Relaxed structures: Im-3m K(100) on Cmc21 Bi2GeO5(100)

1 cell of K(100) on 1 of Bi2GeO5(100), with [010] along [001]; the film is strained by +3.4% and +1.0% in the plane and −2.7% along its normal. The learned potential PET-MAD placed the film on the substrate, for up to three pairs of terminations. DFT then relaxed up to 6 Å on each side of the interface, with the rest of the substrate held and the rest of the film rigid, and the same atoms of each slab alone.

The interface (Bi12Ge6K5O30), relaxed in r2SCAN+rVV10:
53
Lattice="5.356 0 0 0 5.4836 0 0 0 48" pbc="T T F"
O 1.809 4.865 7.049
O 4.488 0.635 7.051
Bi 2.648 1.027 7.943
Bi 5.326 4.469 7.938
O 0.733 0.476 9.43
O 3.412 5.013 9.428
O 3.947 2.351 10.262
O 1.27 3.139 10.26
Ge 0.226 1.696 10.549
Ge 2.904 3.795 10.548
O 0.362 1.156 12.196
O 3.04 4.335 12.194
Bi 2.695 1.226 13.194
Bi 0.017 4.258 13.194
O 4.139 0.052 14.464
O 1.461 2.69 14.494
O 4.139 2.794 14.494
O 1.461 5.431 14.464
Bi 0.017 1.516 15.764
Bi 2.695 3.968 15.764
O 3.13 1.806 16.877
O 0.452 3.678 16.877
O 1.132 0.492 18.397
Ge 2.844 1.027 18.397
Ge 0.166 4.457 18.397
O 3.81 4.992 18.397
O 3.13 1.806 19.917
O 0.452 3.678 19.917
Bi 0.017 1.516 21.03
Bi 2.695 3.968 21.03
O 4.139 0.052 22.329
O 1.461 2.69 22.3
O 4.139 2.794 22.3
O 1.461 5.431 22.329
Bi 2.695 1.226 23.599
Bi 0.017 4.258 23.599
O 0.398 0.987 24.666
O 3.155 4.542 24.726
Ge 0.178 1.725 26.22
O 1.133 3.243 26.18
Ge 2.831 3.744 26.22
O 3.81 2.248 26.326
O 0.54 0.868 27.669
O 3.101 4.561 27.738
Bi 2.647 0.912 28.746
Bi 5.326 4.169 29.207
O 4.097 0.088 30.129
O 1.486 5.326 30.125
K 0.18 1.337 31.728
K 2.85 4.39 32.059
K 0.152 2.223 35.776
K 2.831 4.959 38.352
K 0.154 2.221 40.929

The strained slab of Im-3m K(100) alone (K5), relaxed in r2SCAN+rVV10:
5
Lattice="5.356 0 0 0 5.4836 0 0 0 24" pbc="T T F"
K 0.18 2.17 6.886
K 2.84 4.905 9.471
K 0.154 2.173 11.961
K 2.833 4.91 14.537
K 0.155 2.172 17.114
